Relaxed structures: Ia-3 In2O3(100) on I4/mmm Ba4Sb2O(001)

1 cell of In2O3(100) on 4 of Ba4Sb2O(001), with [010] along [010]; the film is strained by +3.5% and +3.5% in the plane and −3.5% along its normal. The learned potential PET-MAD placed the film on the substrate, for up to three pairs of terminations. DFT then relaxed up to 6 Å on each side of the interface, with the rest of the substrate held and the rest of the film rigid, and the same atoms of each slab alone.

The interface (48 Ba, 64 In, 108 O and 24 Sb atoms), relaxed in r2SCAN+rVV10:
244
Lattice="10.5025 0 0 0 10.5025 0 0 0 60.48" pbc="T T F"
Ba 0 0.003 6.869
Ba 5.251 0.003 6.869
Ba 0 5.254 6.869
Ba 5.251 5.254 6.869
Sb 2.627 2.626 7.436
Sb 7.878 2.626 7.436
Sb 2.627 7.878 7.436
Sb 7.878 7.878 7.436
O 0.005 0.003 9.504
O 5.257 0.003 9.504
O 0.005 5.254 9.504
O 5.257 5.254 9.504
Ba 2.623 0 9.853
Ba 7.874 0 9.853
Ba 0.003 2.629 9.856
Ba 5.254 2.629 9.856
Ba 2.623 5.251 9.853
Ba 7.874 5.251 9.853
Ba 0.003 7.88 9.856
Ba 5.254 7.88 9.856
Sb 2.626 2.626 12.49
Sb 7.877 2.626 12.49
Sb 2.626 7.877 12.49
Sb 7.877 7.877 12.49
Ba 0 0 13.09
Ba 5.251 0 13.09
Ba 0 5.251 13.09
Ba 5.251 5.251 13.09
Ba 2.626 2.626 15.989
Ba 7.877 2.626 15.989
Ba 2.626 7.877 15.989
Ba 7.877 7.877 15.989
Sb 0 0 16.589
Sb 5.251 0 16.589
Sb 0 5.251 16.589
Sb 5.251 5.251 16.589
Ba 2.626 0 19.097
Ba 7.877 0 19.097
Ba 0 2.626 19.097
O 2.626 2.626 19.097
Ba 5.251 2.626 19.097
O 7.877 2.626 19.097
Ba 2.626 5.251 19.097
Ba 7.877 5.251 19.097
Ba 0 7.877 19.097
O 2.626 7.877 19.097
Ba 5.251 7.877 19.097
O 7.877 7.877 19.097
Sb 0 0 21.605
Sb 5.251 0 21.605
Sb 0 5.251 21.605
Sb 5.251 5.251 21.605
Ba 2.626 2.626 22.205
Ba 7.877 2.626 22.205
Ba 2.626 7.877 22.205
Ba 7.877 7.877 22.205
Ba 0 0 25.105
Ba 5.251 0 25.105
Ba 0 5.251 25.105
Ba 5.251 5.251 25.105
Sb 2.626 2.626 25.704
Sb 7.877 2.626 25.704
Sb 2.626 7.877 25.704
Sb 7.877 7.877 25.704
O 5.259 0.031 27.745
O 10.491 5.288 27.693
O 10.499 10.463 27.733
Ba 10.498 2.612 28.08
Ba 2.569 5.223 28.079
Ba 7.976 5.283 28.109
Ba 5.263 7.999 28.107
Ba 2.589 0.015 28.209
Ba 7.92 0 28.214
O 5.323 5.233 28.193
Ba 0.022 7.878 28.243
Ba 5.252 2.533 28.3
Sb 2.412 2.701 30.463
Sb 2.771 7.697 30.705
Sb 7.898 7.927 30.721
Ba 5.325 5.41 30.82
Sb 8.172 2.668 30.917
O 6.226 3.113 31.588
Ba 0.624 4.62 32.535
Ba 4.246 0.939 32.613
Ba 0.545 9.577 32.626
In 6.556 8.82 33.013
In 3.435 6.945 33.377
In 8.576 1.516 33.464
In 6.248 3.902 33.569
O 5.401 5.77 33.664
O 6.699 0.319 33.798
O 2.262 0.426 34.124
O 10.255 2.937 34.183
O 1.767 8.063 34.218
O 4.684 2.751 34.323
O 4.751 8.351 34.339
O 7.718 7.873 34.422
O 2.382 5.38 34.498
O 9.709 0.14 34.575
O 7.498 2.801 34.814
In 0.861 1.442 35.425
In 6.178 6.824 35.504
In 3.064 9.411 35.46
In 6.004 1.435 35.643
In 3.688 4.094 35.637
In 9.09 3.909 35.723
In 1.079 6.714 35.696
In 8.492 9.316 35.724
O 2.173 2.887 36.424
O 7.527 5.247 36.371
O 4.665 10.485 36.43
O 10.084 8.12 36.47
O 4.704 5.707 36.708
O 7.516 0.41 36.81
O 10.382 5.285 36.788
O 1.848 0.069 36.907
O 9.94 2.365 36.894
O 2.464 7.779 36.869
O 4.987 2.844 37.031
O 7.184 8.082 37.062
In 3.435 1.408 37.685
In 8.756 6.675 37.673
In 0.866 3.673 38.029
In 6.114 4.418 37.99
In 0.904 8.986 38.042
In 6.092 9.658 38.032
In 8.723 1.41 38.375
In 3.529 6.682 38.355
O 10.312 0.024 39.028
O 7.157 2.828 39.028
O 1.907 5.274 39.028
O 5.057 8.082 39.028
O 4.66 0.409 39.148
O 2.309 2.443 39.148
O 7.554 5.666 39.144
O 9.914 7.688 39.145
O 9.974 2.865 39.56
O 4.73 5.238 39.558
O 2.238 8.114 39.558
O 7.495 10.49 39.56
In 0.858 1.426 40.441
In 6.108 1.426 40.442
In 3.142 4.057 40.443
In 8.392 4.056 40.442
In 0.858 6.677 40.442
In 6.109 6.677 40.441
In 3.826 9.299 40.441
In 9.076 9.297 40.441
O 4.723 2.865 41.325
O 9.98 5.239 41.327
O 7.489 8.116 41.327
O 2.243 10.488 41.325
O 9.909 0.41 41.735
O 7.558 2.443 41.737
O 2.304 5.666 41.739
O 4.664 7.686 41.739
O 5.061 0.024 41.855
O 1.904 2.827 41.856
O 7.161 5.274 41.857
O 10.309 8.082 41.856
In 3.483 1.425 42.55
In 8.736 6.678 42.555
In 6.106 3.698 42.89
In 0.861 4.405 42.892
In 6.105 8.948 42.893
In 0.861 9.658 42.888
In 8.735 1.425 43.227
In 3.482 6.678 43.232
O 7.159 0.022 43.926
O 10.308 2.831 43.926
O 5.061 5.275 43.926
O 1.905 8.079 43.926
O 2.303 0.414 44.042
O 4.662 2.437 44.043
O 9.911 5.66 44.046
O 7.561 7.695 44.046
O 7.489 2.863 44.456
O 2.244 5.239 44.458
O 4.723 8.116 44.458
O 9.981 10.489 44.456
In 0.858 1.426 45.339
In 6.109 1.426 45.34
In 3.824 4.046 45.339
In 9.077 4.047 45.339
In 0.857 6.678 45.34
In 6.109 6.677 45.339
In 3.141 9.307 45.34
In 8.393 9.308 45.341
O 2.237 2.864 46.225
O 7.494 5.237 46.223
O 9.975 8.116 46.224
O 4.729 10.49 46.225
O 7.556 0.415 46.637
O 9.915 2.435 46.637
O 4.658 5.662 46.633
O 2.307 7.695 46.635
O 1.91 0.023 46.755
O 5.058 2.83 46.754
O 10.312 5.276 46.753
O 7.155 8.079 46.754
In 8.733 6.696 47.446
In 3.449 1.415 47.458
In 6.08 9.647 47.726
In 0.845 3.665 47.766
In 6.1 4.449 47.766
In 0.859 8.931 47.808
In 8.728 1.373 48.103
In 3.584 6.756 48.097
O 2.038 5.273 48.594
O 5.067 8.115 48.738
O 10.243 10.484 48.743
O 4.632 0.388 48.91
O 7.127 2.785 48.935
O 7.525 5.691 48.874
O 2.228 2.431 49.022
O 9.952 7.653 48.98
O 4.819 5.31 49.291
O 9.883 2.745 49.356
O 7.419 10.475 49.373
O 2.15 8.177 49.535
In 3.279 4.125 50.04
In 5.998 1.437 50.147
In 8.357 4.133 50.062
In 0.978 6.426 50.091
In 8.898 9.195 50.178
In 0.72 1.341 50.258
In 4.2 9.22 50.37
In 6.159 6.561 50.553
O 10.061 5.046 50.783
O 4.667 2.897 50.958
O 2.473 10.468 50.984
O 7.868 7.768 51.245
O 2.301 5.26 51.427
O 10.149 10.381 51.418
O 4.644 7.59 51.478
O 7.273 5.041 51.594
In 1.215 9.027 51.588
O 5.144 0.281 51.715
In 3.504 1.522 51.939
O 1.61 2.403 52.029
O 0.332 7.333 51.973
In 8.914 6.263 52.285
In 0.804 4.307 52.462
O 9.883 5.049 53.631

The strained slab of Ia-3 In2O3(100) alone (64 In and 96 O atoms), relaxed in r2SCAN+rVV10:
160
Lattice="10.5025 0 0 0 10.5025 0 0 0 34.56" pbc="T T F"
O 7.586 3.058 6.537
In 6.166 3.806 7.716
In 8.549 1.846 7.896
O 6.649 0.753 8.23
O 5.357 5.708 8.158
In 3.46 6.586 8.205
O 1.823 7.834 8.459
O 10.2 3.077 8.573
In 5.733 9.579 8.598
O 2.336 0.526 8.712
O 4.698 2.852 8.773
O 7.31 8.241 8.77
O 9.609 0.352 8.928
O 2.328 5.232 9.246
O 4.483 8.13 9.194
O 7.421 3.074 9.387
In 0.824 1.567 9.595
In 2.75 9.384 9.799
In 6.239 6.779 9.923
In 0.973 6.673 10.018
In 8.569 9.425 9.989
In 6.013 1.691 10.1
In 3.703 3.99 10.141
In 9.123 3.984 10.113
O 4.841 10.434 10.646
O 7.592 5.373 10.812
O 10.048 8.14 10.799
O 2.162 2.8 10.884
O 7.533 0.455 11.206
O 10.354 5.328 11.25
O 4.76 5.691 11.163
O 9.95 2.423 11.3
O 2.326 7.703 11.273
O 7.231 8.127 11.453
O 1.921 10.477 11.465
O 4.937 2.842 11.589
In 3.393 1.348 12.069
In 8.75 6.736 12.068
In 0.877 3.658 12.403
In 6.13 4.443 12.406
In 0.892 8.955 12.45
In 6.112 9.684 12.372
In 8.745 1.416 12.728
In 3.525 6.696 12.713
O 10.319 0.029 13.425
O 7.164 2.833 13.424
O 1.915 5.278 13.424
O 5.064 8.087 13.425
O 4.667 0.414 13.544
O 2.317 2.448 13.545
O 7.561 5.67 13.54
O 9.921 7.693 13.542
O 9.981 2.869 13.956
O 4.737 5.242 13.954
O 2.245 8.119 13.955
O 7.502 10.495 13.956
In 0.865 1.431 14.838
In 6.116 1.431 14.838
In 3.149 4.061 14.839
In 8.399 4.061 14.838
In 0.865 6.682 14.839
In 6.117 6.682 14.837
In 3.833 9.303 14.838
In 9.083 9.302 14.838
O 4.731 2.87 15.722
O 9.988 5.244 15.723
O 7.496 8.12 15.723
O 2.25 10.493 15.721
O 9.917 0.415 16.131
O 7.566 2.448 16.133
O 2.312 5.671 16.136
O 4.671 7.691 16.136
O 5.068 0.029 16.252
O 1.911 2.832 16.253
O 7.169 5.279 16.254
O 10.317 8.086 16.252
In 3.49 1.43 16.947
In 8.743 6.683 16.951
In 6.113 3.703 17.286
In 0.868 4.41 17.289
In 6.112 8.953 17.29
In 0.869 9.662 17.284
In 8.742 1.429 17.623
In 3.49 6.683 17.628
O 7.166 0.027 18.322
O 10.315 2.835 18.322
O 5.068 5.28 18.323
O 1.913 8.084 18.322
O 2.31 0.419 18.438
O 4.67 2.442 18.44
O 9.918 5.665 18.442
O 7.568 7.699 18.443
O 7.497 2.868 18.853
O 2.251 5.243 18.854
O 4.73 8.121 18.854
O 9.988 10.494 18.852
In 0.866 1.431 19.735
In 6.116 1.431 19.737
In 3.832 4.051 19.736
In 9.084 4.052 19.736
In 0.864 6.682 19.736
In 6.116 6.682 19.736
In 3.148 9.312 19.736
In 8.401 9.313 19.737
O 2.245 2.869 20.621
O 7.502 5.242 20.619
O 9.982 8.121 20.62
O 4.736 10.495 20.621
O 7.563 0.419 21.034
O 9.923 2.44 21.034
O 4.666 5.666 21.029
O 2.314 7.699 21.031
O 10.319 5.28 21.149
O 1.917 0.028 21.152
O 5.066 2.835 21.15
O 7.163 8.083 21.151
In 8.741 6.701 21.842
In 3.456 1.42 21.854
In 6.087 9.652 22.122
In 0.852 3.67 22.162
In 6.108 4.454 22.163
In 0.867 8.936 22.204
In 8.736 1.378 22.5
In 3.591 6.761 22.494
O 2.045 5.278 22.99
O 5.074 8.12 23.134
O 10.25 10.489 23.14
O 4.639 0.393 23.307
O 7.134 2.79 23.332
O 7.532 5.696 23.271
O 2.235 2.436 23.418
O 9.959 7.658 23.376
O 4.826 5.315 23.687
O 9.89 2.75 23.752
O 7.426 10.48 23.77
O 2.157 8.182 23.932
In 3.287 4.13 24.436
In 6.006 1.442 24.543
In 8.364 4.138 24.458
In 0.985 6.431 24.487
In 8.905 9.199 24.574
In 0.727 1.346 24.654
In 4.208 9.225 24.767
In 6.166 6.566 24.949
O 10.068 5.051 25.18
O 4.674 2.902 25.354
O 2.48 10.473 25.38
O 7.875 7.773 25.641
O 2.309 5.265 25.823
O 10.156 10.386 25.814
O 4.651 7.595 25.875
O 7.28 5.045 25.99
In 1.223 9.031 25.984
O 5.151 0.286 26.111
In 3.511 1.527 26.335
O 1.618 2.408 26.425
O 0.339 7.338 26.369
In 8.922 6.268 26.681
In 0.812 4.311 26.858
O 9.891 5.054 28.027

The interface (48 Ba, 64 In, 108 O and 24 Sb atoms), relaxed in r2SCAN+rVV10:
244
Lattice="10.5025 0 0 0 10.5025 0 0 0 60.48" pbc="T T F"
Ba 0 0.003 7.027
Ba 5.251 0.003 7.027
Ba 0 5.254 7.027
Ba 5.251 5.254 7.027
Sb 2.627 2.626 7.594
Sb 7.878 2.626 7.594
Sb 2.627 7.878 7.594
Sb 7.878 7.878 7.594
O 0.005 0.003 9.662
O 5.257 0.003 9.662
O 0.005 5.254 9.662
O 5.257 5.254 9.662
Ba 2.623 0 10.011
Ba 7.874 0 10.011
Ba 0.003 2.629 10.014
Ba 5.254 2.629 10.014
Ba 2.623 5.251 10.011
Ba 7.874 5.251 10.011
Ba 0.003 7.88 10.014
Ba 5.254 7.88 10.014
Sb 2.626 2.626 12.648
Sb 7.877 2.626 12.648
Sb 2.626 7.877 12.648
Sb 7.877 7.877 12.648
Ba 0 0 13.248
Ba 5.251 0 13.248
Ba 0 5.251 13.248
Ba 5.251 5.251 13.248
Ba 2.626 2.626 16.147
Ba 7.877 2.626 16.147
Ba 2.626 7.877 16.147
Ba 7.877 7.877 16.147
Sb 0 0 16.747
Sb 5.251 0 16.747
Sb 0 5.251 16.747
Sb 5.251 5.251 16.747
Ba 2.626 0 19.255
Ba 7.877 0 19.255
Ba 0 2.626 19.255
O 2.626 2.626 19.255
Ba 5.251 2.626 19.255
O 7.877 2.626 19.255
Ba 2.626 5.251 19.255
Ba 7.877 5.251 19.255
Ba 0 7.877 19.255
O 2.626 7.877 19.255
Ba 5.251 7.877 19.255
O 7.877 7.877 19.255
Sb 0 0 21.763
Sb 5.251 0 21.763
Sb 0 5.251 21.763
Sb 5.251 5.251 21.763
Ba 2.626 2.626 22.363
Ba 7.877 2.626 22.363
Ba 2.626 7.877 22.363
Ba 7.877 7.877 22.363
Ba 0 0 25.263
Ba 5.251 0 25.263
Ba 0 5.251 25.263
Ba 5.251 5.251 25.263
Sb 2.626 2.626 25.862
Sb 7.877 2.626 25.862
Sb 2.626 7.877 25.862
Sb 7.877 7.877 25.862
O 5.304 0.03 27.906
O 5.251 5.234 28.049
O 0.179 5.281 28.038
Ba 7.915 0.042 28.177
Ba 5.236 2.635 28.205
Ba 10.402 2.815 28.23
Ba 10.318 7.712 28.182
O 0.035 10.377 28.224
Ba 2.648 10.48 28.165
Ba 5.364 7.904 28.271
Ba 2.713 5.324 28.431
Ba 7.47 5.212 29.541
Sb 2.332 2.435 30.624
Sb 3.073 8.126 30.93
Ba 0.213 10.147 30.99
Sb 8.419 2.164 31.115
Sb 7.908 8.31 31.085
O 9.085 4.168 31.418
O 6.332 5.224 31.875
Ba 5.605 0.24 31.963
Ba 0.602 5.808 32.01
In 5.798 7.064 32.845
In 0.414 2.334 32.92
Ba 4.377 3.787 32.851
In 7.998 4.648 33.225
In 2.839 9.693 33.309
O 0.918 0.353 33.574
O 5.045 8.901 33.698
O 9.75 5.977 33.99
O 6.589 3.278 34.133
O 1.778 3.527 34.065
O 4.322 5.977 34.107
O 3.977 0.799 34.252
O 9.472 3.23 34.324
O 7.026 6.143 34.493
O 1.857 8.475 34.661
In 2.696 2.073 35.438
In 7.939 2.223 35.433
In 0.331 4.582 35.403
In 8.596 7.136 35.437
In 0.447 9.891 35.434
In 3.283 7.19 35.477
In 5.475 9.941 35.467
In 5.701 4.838 35.575
O 9.46 0.842 36.206
O 4.262 3.283 36.215
O 7.023 8.503 36.232
O 1.719 6.004 36.272
O 1.854 0.466 36.623
O 6.628 0.863 36.563
O 9.83 8.479 36.603
O 9.438 5.617 36.72
O 4.133 8.855 36.656
O 1.412 3.229 36.812
O 7.098 3.708 36.76
O 4.536 6.068 36.912
In 2.966 4.628 37.539
In 8.237 9.915 37.452
In 5.621 2.404 37.845
In 0.384 6.91 37.835
In 0.362 1.677 37.859
In 5.633 7.654 37.872
In 2.99 9.909 38.194
In 8.265 4.667 38.263
O 4.571 0.813 38.86
O 9.827 3.257 38.861
O 6.671 6.061 38.86
O 1.422 8.507 38.86
O 9.428 0.419 38.978
O 4.174 3.642 38.98
O 1.824 5.677 38.981
O 7.069 8.899 38.976
O 1.752 0.845 39.391
O 7.009 3.221 39.392
O 9.489 6.098 39.392
O 4.244 8.471 39.391
In 3.34 2.029 40.274
In 8.59 2.028 40.274
In 0.372 4.659 40.274
In 5.623 4.66 40.274
In 2.657 7.29 40.275
In 7.907 7.289 40.274
In 0.372 9.911 40.275
In 5.624 9.911 40.273
O 7.003 0.846 41.159
O 1.758 3.219 41.157
O 4.238 6.098 41.158
O 9.495 8.472 41.159
O 4.179 0.417 41.572
O 9.424 3.643 41.567
O 7.073 5.677 41.569
O 1.819 8.899 41.572
O 9.824 0.812 41.688
O 4.575 3.257 41.688
O 1.419 6.061 41.689
O 6.676 8.507 41.69
In 2.997 4.659 42.383
In 8.25 9.911 42.387
In 5.619 1.679 42.726
In 0.376 2.388 42.72
In 5.62 6.931 42.722
In 0.376 7.639 42.725
In 8.249 4.658 43.059
In 2.997 9.912 43.064
O 1.42 0.81 43.758
O 6.673 3.256 43.758
O 9.822 6.064 43.758
O 4.575 8.508 43.759
O 7.075 0.425 43.879
O 1.817 3.648 43.874
O 4.177 5.67 43.876
O 9.425 8.893 43.878
O 4.237 0.847 44.29
O 9.495 3.22 44.288
O 7.004 6.096 44.289
O 1.758 8.472 44.29
In 2.655 2.038 45.172
In 7.908 2.039 45.173
In 0.373 4.659 45.171
In 5.623 4.659 45.173
In 3.339 7.279 45.172
In 8.592 7.281 45.172
In 0.372 9.911 45.172
In 5.623 9.91 45.172
O 9.489 0.847 46.056
O 4.244 3.221 46.057
O 1.752 6.098 46.057
O 7.009 8.47 46.055
O 1.822 0.425 46.467
O 7.07 3.648 46.47
O 9.43 5.669 46.469
O 4.173 8.895 46.465
O 6.67 0.809 46.587
O 1.425 3.256 46.588
O 4.573 6.064 46.586
O 9.827 8.509 46.586
In 8.248 9.911 47.232
In 2.999 4.66 47.276
In 0.393 1.65 47.62
In 5.626 2.357 47.639
In 0.37 6.96 47.639
In 5.604 7.669 47.618
In 2.999 9.91 47.913
In 8.249 4.661 47.996
O 4.508 0.801 48.568
O 1.493 8.515 48.567
O 9.494 0.359 48.661
O 7.006 8.959 48.66
O 4.148 3.596 48.804
O 1.852 5.722 48.806
O 9.833 3.181 48.874
O 6.669 6.138 48.878
O 1.728 0.816 49.165
O 7.039 3.35 49.22
O 9.465 5.97 49.218
O 4.272 8.5 49.163
In 8.592 1.773 49.978
In 3.307 1.899 50.046
In 0.46 4.634 49.996
In 5.537 4.683 49.995
In 2.697 7.418 50.044
In 7.911 7.546 49.979
In 0.422 9.948 50.147
In 5.577 9.871 50.149
O 6.822 1.003 50.573
O 9.678 8.318 50.579
O 1.857 3.248 50.829
O 4.143 6.067 50.835
O 4.202 0.579 51.382
O 9.673 0.671 51.408
O 6.833 8.648 51.411
O 1.8 8.737 51.377
O 4.81 3.486 51.722
O 1.182 5.824 51.733
In 2.998 4.658 51.77
In 5.752 1.633 52.294
In 0.252 7.684 52.296
In 8.254 9.911 52.454
O 7.079 0.773 53.488
O 9.425 8.544 53.488

The strained slab of Ia-3 In2O3(100) alone (64 In and 96 O atoms), relaxed in r2SCAN+rVV10:
160
Lattice="10.5025 0 0 0 10.5025 0 0 0 34.56" pbc="T T F"
O 9.475 3.244 6.527
O 7.12 6.031 6.527
In 8.297 4.637 7.498
In 0.298 2.394 7.726
In 5.794 6.879 7.725
In 3.045 9.888 8.197
O 1.227 0.541 8.271
O 4.861 8.73 8.273
O 6.895 3.398 8.597
O 1.841 3.462 8.632
O 4.25 5.811 8.63
O 9.7 5.877 8.597
O 4.164 0.773 9.194
O 1.926 8.5 9.194
O 9.763 2.999 9.475
O 6.831 6.276 9.475
In 5.625 4.604 9.855
In 0.466 4.67 9.856
In 2.737 2.142 9.966
In 7.957 2.284 10.023
In 8.637 6.99 10.023
In 3.353 7.131 9.964
In 0.516 9.863 10.008
In 5.574 9.914 10.008
O 9.508 0.676 10.781
O 4.318 3.227 10.839
O 1.773 6.047 10.84
O 7.084 8.597 10.779
O 6.71 0.873 11.129
O 9.882 8.401 11.129
O 1.888 0.446 11.211
O 4.201 8.828 11.212
O 7.054 3.693 11.342
O 9.539 5.58 11.342
O 1.541 3.24 11.449
O 4.549 6.033 11.447
In 8.296 9.888 12.003
In 3.045 4.637 12.087
In 0.412 1.686 12.357
In 5.65 2.397 12.379
In 0.44 6.878 12.379
In 5.676 7.587 12.356
In 3.044 9.888 12.724
In 8.295 4.637 12.773
O 4.617 0.791 13.418
O 9.873 3.235 13.418
O 6.717 6.039 13.418
O 1.468 8.485 13.418
O 9.474 0.397 13.535
O 4.22 3.62 13.537
O 1.87 5.655 13.538
O 7.115 8.877 13.534
O 1.799 0.823 13.948
O 7.055 3.199 13.95
O 9.535 6.076 13.95
O 4.29 8.449 13.948
In 3.386 2.007 14.831
In 8.636 2.006 14.831
In 0.418 4.637 14.831
In 5.669 4.638 14.832
In 2.703 7.268 14.833
In 7.953 7.267 14.832
In 0.418 9.888 14.832
In 5.67 9.888 14.831
O 7.049 0.824 15.717
O 1.804 3.197 15.714
O 4.284 6.076 15.715
O 9.541 8.45 15.716
O 4.225 0.395 16.129
O 9.47 3.621 16.125
O 7.119 5.655 16.126
O 1.865 8.877 16.129
O 9.87 0.79 16.246
O 4.622 3.235 16.245
O 1.465 6.038 16.246
O 6.722 8.485 16.247
In 3.043 4.637 16.94
In 8.296 9.889 16.945
In 5.665 1.657 17.283
In 0.422 2.366 17.278
In 5.667 6.909 17.279
In 0.422 7.617 17.282
In 8.296 4.636 17.617
In 3.043 9.889 17.622
O 1.466 0.788 18.316
O 6.719 3.233 18.316
O 9.869 6.042 18.316
O 4.621 8.486 18.316
O 7.121 0.403 18.436
O 1.863 3.626 18.432
O 4.223 5.648 18.433
O 9.472 8.871 18.435
O 4.283 0.825 18.848
O 9.542 3.198 18.846
O 7.05 6.074 18.846
O 1.804 8.45 18.847
In 2.701 2.016 19.73
In 7.954 2.017 19.731
In 0.419 4.637 19.729
In 5.67 4.637 19.73
In 3.385 7.257 19.729
In 8.638 7.258 19.729
In 0.418 9.889 19.73
In 5.67 9.888 19.729
O 9.535 0.825 20.613
O 4.29 3.199 20.614
O 1.798 6.075 20.615
O 7.055 8.448 20.612
O 1.868 0.403 21.024
O 7.116 3.626 21.027
O 9.476 5.646 21.027
O 4.219 8.873 21.022
O 6.716 0.787 21.144
O 1.471 3.234 21.145
O 4.619 6.042 21.144
O 9.873 8.487 21.143
In 3.045 4.637 21.833
In 8.295 9.889 21.79
In 0.439 1.628 22.178
In 5.672 2.335 22.197
In 0.416 6.938 22.197
In 5.65 7.647 22.176
In 3.045 9.888 22.471
In 8.295 4.638 22.554
O 4.554 0.779 23.126
O 1.539 8.493 23.124
O 9.54 0.337 23.219
O 7.052 8.936 23.217
O 9.88 3.159 23.432
O 4.194 3.574 23.361
O 1.898 5.7 23.363
O 6.715 6.116 23.436
O 1.774 0.794 23.722
O 4.318 8.478 23.721
O 7.085 3.328 23.778
O 9.511 5.948 23.776
In 8.638 1.751 24.536
In 7.957 7.524 24.536
In 3.353 1.877 24.604
In 0.506 4.612 24.553
In 5.583 4.66 24.552
In 2.743 7.396 24.602
In 5.623 9.849 24.707
In 0.468 9.926 24.705
O 6.869 0.981 25.131
O 9.724 8.296 25.136
O 1.903 3.225 25.387
O 4.189 6.045 25.393
O 4.249 0.557 25.939
O 1.846 8.715 25.934
O 9.72 0.649 25.966
O 6.88 8.626 25.968
O 4.856 3.464 26.28
In 3.044 4.636 26.327
O 1.228 5.801 26.291
In 5.798 1.611 26.852
In 0.298 7.662 26.854
In 8.3 9.889 27.011
O 7.125 0.751 28.045
O 9.471 8.521 28.046
